Relaxed structures: P63/mmc C(0001) on R-3m HgIn(11-20)

21 cells of C(0001) on 4 of HgIn(11-20), with [7-5-20] along [1-102]; the film is strained by +0.6% and −0.4% in the plane and +0.2% along its normal. The learned potential PET-MAD placed the film on the substrate, for up to three pairs of terminations. DFT then relaxed up to 6 Å on each side of the interface, with the rest of the substrate held and the rest of the film rigid, and the same atoms of each slab alone.

The interface (C168Hg28In28), relaxed in r2SCAN+rVV10:
224
Lattice="6.8356 5.7083 0 -5.5932 11.4166 0 0 0 38.4" pbc="T T F"
Hg -0.002 0.009 6.965
Hg -2.799 5.718 6.965
Hg 2.017 5.718 6.965
Hg -0.779 11.426 6.965
In 1.016 2.861 7.126
In -1.78 8.569 7.126
In 3.036 8.569 7.126
In 0.239 14.277 7.126
Hg -1.392 2.863 8.835
Hg 3.424 2.863 8.835
Hg -4.189 8.571 8.835
Hg 0.627 8.571 8.835
In -0.387 5.717 8.873
In 4.43 5.717 8.873
In -3.183 11.425 8.873
In 1.633 11.425 8.873
Hg 0.001 0.002 10.655
In 1.015 2.854 10.661
Hg -2.795 5.71 10.655
Hg 2.021 5.71 10.655
In -1.782 8.562 10.661
In 3.034 8.562 10.661
Hg -0.776 11.419 10.655
In 0.238 14.271 10.661
Hg -1.398 2.854 12.416
Hg 3.418 2.854 12.416
In -0.388 5.708 12.416
In 4.428 5.708 12.416
Hg -4.195 8.562 12.416
Hg 0.621 8.562 12.416
In -3.185 11.417 12.416
In 1.631 11.417 12.416
Hg 0.001 0.031 14.211
In 1.008 2.89 14.195
Hg -2.795 5.743 14.211
Hg 2.023 5.744 14.212
In -1.788 8.596 14.197
In 3.028 8.603 14.197
Hg -0.774 11.445 14.211
In 0.232 14.299 14.195
In -0.391 5.694 16.022
In 4.423 5.694 16.021
Hg 0.607 8.552 15.995
Hg 5.424 8.552 15.999
In -3.196 11.402 16.021
In 1.625 11.402 16.031
Hg -2.178 14.258 15.994
Hg 2.636 14.258 15.994
In 1.001 2.815 17.714
In -1.799 8.528 17.745
In 3.008 8.524 17.73
In 0.23 14.236 17.73
Hg 2.012 5.667 17.862
Hg -0.8 11.387 17.852
Hg 4.038 11.377 17.852
Hg 1.226 17.091 17.867
C 0.432 1.082 21.186
C 1.234 2.257 21.187
C 3.451 3.341 21.177
C 0.611 3.527 21.185
C -0.809 3.618 21.181
C 2.831 4.611 21.18
C 1.41 4.704 21.185
C -1.431 4.886 21.181
C 5.05 5.699 21.18
C 3.63 5.79 21.179
C 0.789 5.974 21.181
C -0.631 6.063 21.178
C 5.847 6.877 21.181
C 3.008 7.058 21.181
C 1.587 7.153 21.18
C -1.255 7.33 21.179
C -2.676 7.419 21.18
C 5.23 8.148 21.179
C 3.809 8.235 21.182
C 0.966 8.421 21.173
C -0.455 8.508 21.178
C -3.295 8.688 21.178
C 3.185 9.503 21.183
C 1.765 9.599 21.18
C -1.077 9.777 21.18
C -2.497 9.867 21.178
C 3.984 10.68 21.185
C 1.143 10.867 21.178
C -0.278 10.954 21.185
C -3.12 11.134 21.178
C -4.539 11.23 21.182
C 3.363 11.949 21.185
C 1.943 12.044 21.179
C -0.897 12.226 21.187
C -2.318 12.309 21.18
C 1.321 13.312 21.178
C -0.099 13.403 21.184
C -2.939 13.578 21.181
C 2.121 14.489 21.177
C -0.722 14.673 21.181
C 0.081 15.848 21.182
C 1.501 15.759 21.18
C 1.283 2.184 24.498
C -0.137 2.275 24.5
C 3.502 3.272 24.498
C 2.082 3.361 24.5
C -0.758 3.544 24.498
C 4.303 4.449 24.5
C 1.461 4.631 24.498
C 0.04 4.722 24.501
C 6.523 5.538 24.499
C 3.679 5.718 24.501
C 2.258 5.809 24.499
C -0.581 5.991 24.499
C -2.002 6.08 24.499
C 5.899 6.806 24.5
C 4.479 6.897 24.498
C 1.638 7.08 24.499
C 0.218 7.168 24.5
C -2.622 7.35 24.501
C 3.856 8.166 24.499
C 2.437 8.257 24.498
C -0.403 8.438 24.499
C -1.823 8.527 24.499
C 4.657 9.342 24.499
C 1.815 9.525 24.497
C 0.395 9.615 24.501
C -2.444 9.797 24.499
C -3.865 9.885 24.499
C 4.034 10.611 24.499
C 2.615 10.701 24.5
C -0.225 10.884 24.497
C -1.645 10.973 24.5
C -4.485 11.154 24.499
C 1.995 11.97 24.497
C 0.575 12.06 24.502
C -2.268 12.242 24.499
C -3.688 12.332 24.498
C 2.793 13.147 24.498
C -0.048 13.328 24.498
C -1.468 13.419 24.5
C 2.172 14.416 24.499
C 0.751 14.506 24.501
C 0.132 15.777 24.498
C 0.435 1.125 27.822
C 1.235 2.301 27.822
C 3.454 3.388 27.822
C 0.612 3.571 27.822
C -0.807 3.66 27.822
C 1.412 4.747 27.822
C 2.832 4.658 27.822
C -1.429 4.93 27.822
C 5.051 5.745 27.822
C 3.632 5.835 27.822
C 0.79 6.017 27.822
C -0.63 6.106 27.822
C 5.851 6.922 27.822
C 3.009 7.105 27.822
C 1.59 7.194 27.822
C -1.252 7.377 27.822
C -2.672 7.466 27.822
C 5.229 8.192 27.822
C 3.809 8.281 27.822
C 0.967 8.464 27.822
C -0.452 8.553 27.822
C -3.294 8.736 27.822
C 1.767 9.64 27.822
C 3.187 9.551 27.822
C -1.075 9.823 27.822
C -2.494 9.912 27.822
C 3.986 10.727 27.822
C 1.145 10.91 27.822
C -0.275 10.999 27.822
C -3.116 11.182 27.822
C -4.536 11.271 27.822
C 3.364 11.998 27.822
C 1.945 12.087 27.822
C -0.897 12.269 27.822
C -2.317 12.358 27.822
C -0.097 13.446 27.822
C 1.322 13.357 27.822
C -2.939 13.629 27.822
C 2.122 14.533 27.822
C -0.719 14.716 27.822
C 1.5 15.803 27.822
C 0.08 15.892 27.822
C 1.234 2.264 31.322
C -0.186 2.353 31.322
C 2.034 3.441 31.322
C 3.453 3.352 31.322
C -0.808 3.623 31.322
C 4.253 4.528 31.322
C 1.411 4.711 31.322
C -0.008 4.8 31.322
C 6.472 5.615 31.322
C 3.631 5.798 31.322
C 2.211 5.887 31.322
C -0.631 6.07 31.322
C -2.05 6.159 31.322
C 5.85 6.885 31.322
C 4.43 6.974 31.322
C 0.169 7.246 31.322
C 1.589 7.157 31.322
C -2.672 7.429 31.322
C 3.808 8.244 31.322
C 2.389 8.334 31.322
C -0.453 8.516 31.322
C -1.873 8.605 31.322
C 4.608 9.421 31.322
C 1.766 9.604 31.322
C 0.347 9.693 31.322
C -2.495 9.875 31.322
C -3.915 9.964 31.322
C 3.986 10.691 31.322
C 2.566 10.78 31.322
C -0.276 10.963 31.322
C -1.695 11.052 31.322
C -4.537 11.235 31.322
C 1.944 12.05 31.322
C 0.524 12.139 31.322
C -2.317 12.322 31.322
C -3.737 12.411 31.322
C 2.744 13.226 31.322
C -0.098 13.409 31.322
C -1.518 13.498 31.322
C 2.121 14.496 31.322
C 0.702 14.585 31.322
C 0.079 15.855 31.322

The strained slab of P63/mmc C(0001) alone (C168), relaxed in r2SCAN+rVV10:
168
Lattice="6.8356 5.7083 0 -5.5932 11.4166 0 0 0 24" pbc="T T F"
C 0.403 1.122 6.991
C 2.623 2.211 6.991
C 1.202 2.3 6.991
C 3.424 3.387 6.991
C 0.578 3.569 6.991
C -0.843 3.658 6.991
C 1.38 4.745 6.991
C 2.801 4.655 6.991
C -1.462 4.927 6.99
C 5.017 5.743 6.991
C 3.597 5.834 6.991
C 0.759 6.015 6.99
C -0.663 6.104 6.992
C 5.818 6.92 6.992
C 2.975 7.101 6.991
C 1.556 7.194 6.991
C -1.285 7.374 6.991
C -2.708 7.466 6.992
C 5.194 8.188 6.99
C 3.774 8.278 6.992
C 0.934 8.462 6.992
C -0.487 8.555 6.99
C -3.328 8.736 6.99
C 3.156 9.548 6.99
C 1.733 9.641 6.99
C -1.11 9.822 6.992
C -2.53 9.913 6.991
C 3.953 10.727 6.991
C 1.109 10.91 6.992
C -0.312 11 6.99
C -3.15 11.181 6.991
C -4.57 11.269 6.992
C 3.329 11.995 6.99
C 1.909 12.088 6.991
C -0.929 12.271 6.993
C -2.35 12.358 6.99
C -0.128 13.446 6.99
C 1.29 13.357 6.991
C 2.087 14.533 6.992
C -0.75 14.713 6.991
C 1.466 15.801 6.991
C 0.046 15.891 6.991
C 1.255 2.205 10.366
C -0.165 2.297 10.366
C 3.475 3.299 10.368
C 2.054 3.383 10.365
C -0.785 3.567 10.366
C 4.279 4.473 10.366
C 0.014 4.744 10.367
C 1.436 4.654 10.366
C 6.496 5.557 10.367
C 3.653 5.74 10.366
C 2.233 5.834 10.366
C -0.608 6.014 10.367
C -2.029 6.106 10.367
C 5.876 6.825 10.366
C 4.456 6.915 10.367
C 1.609 7.103 10.366
C 0.188 7.194 10.367
C -2.65 7.375 10.367
C 3.831 8.183 10.369
C 2.41 8.28 10.365
C -0.433 8.463 10.366
C -1.852 8.552 10.367
C 4.629 9.361 10.364
C 1.786 9.549 10.367
C 0.366 9.64 10.367
C -2.473 9.821 10.367
C -3.893 9.906 10.365
C 4.013 10.633 10.367
C 2.593 10.723 10.366
C -0.254 10.909 10.367
C -1.674 10.998 10.364
C -4.512 11.177 10.368
C 1.966 11.99 10.365
C 0.546 12.084 10.367
C -2.294 12.267 10.368
C -3.715 12.354 10.364
C 2.765 13.168 10.366
C -1.498 13.446 10.366
C -0.078 13.351 10.366
C 2.143 14.437 10.366
C 0.723 14.526 10.366
C 0.105 15.796 10.366
C 0.459 1.098 13.739
C 1.259 2.275 13.739
C 3.478 3.362 13.739
C 0.637 3.545 13.739
C -0.783 3.634 13.739
C 2.856 4.632 13.739
C 1.437 4.721 13.739
C -1.405 4.904 13.739
C 5.076 5.719 13.739
C 3.656 5.809 13.739
C 0.814 5.991 13.739
C -0.605 6.08 13.739
C 5.875 6.896 13.739
C 3.034 7.079 13.739
C 1.614 7.168 13.739
C -2.647 7.439 13.739
C -1.227 7.35 13.739
C 5.253 8.166 13.739
C 3.833 8.255 13.739
C 0.992 8.438 13.739
C -0.428 8.527 13.739
C -3.269 8.709 13.739
C 3.211 9.525 13.739
C 1.791 9.614 13.739
C -1.05 9.797 13.739
C -2.47 9.886 13.739
C 4.011 10.701 13.739
C 1.169 10.884 13.739
C -0.25 10.973 13.739
C -4.512 11.245 13.739
C -3.092 11.156 13.739
C 3.389 11.971 13.739
C 1.969 12.06 13.739
C -0.873 12.243 13.739
C -2.292 12.332 13.739
C 1.347 13.33 13.739
C -0.073 13.42 13.739
C -2.914 13.602 13.739
C 2.147 14.507 13.739
C -0.695 14.69 13.739
C 1.524 15.777 13.739
C 0.105 15.866 13.739
C 1.258 2.238 17.239
C -0.162 2.327 17.239
C 3.478 3.325 17.239
C 2.058 3.414 17.239
C -0.784 3.597 17.239
C 4.277 4.502 17.239
C 1.436 4.684 17.239
C 0.016 4.774 17.239
C 6.497 5.589 17.239
C 3.655 5.772 17.239
C 2.235 5.861 17.239
C -0.606 6.044 17.239
C -2.026 6.133 17.239
C 4.455 6.948 17.239
C 5.874 6.859 17.239
C 1.613 7.131 17.239
C 0.194 7.22 17.239
C -2.648 7.403 17.239
C 3.833 8.218 17.239
C 2.413 8.307 17.239
C -0.429 8.49 17.239
C -1.848 8.579 17.239
C 4.632 9.395 17.239
C 1.791 9.577 17.239
C 0.371 9.666 17.239
C -2.471 9.849 17.239
C -3.89 9.938 17.239
C 4.01 10.665 17.239
C 2.59 10.754 17.239
C -0.251 10.936 17.239
C -1.671 11.025 17.239
C -4.512 11.208 17.239
C 1.968 12.024 17.239
C 0.549 12.113 17.239
C -2.293 12.296 17.239
C -3.713 12.385 17.239
C 2.768 13.2 17.239
C -0.074 13.383 17.239
C -1.493 13.472 17.239
C 2.146 14.47 17.239
C 0.726 14.559 17.239
C 0.104 15.829 17.239
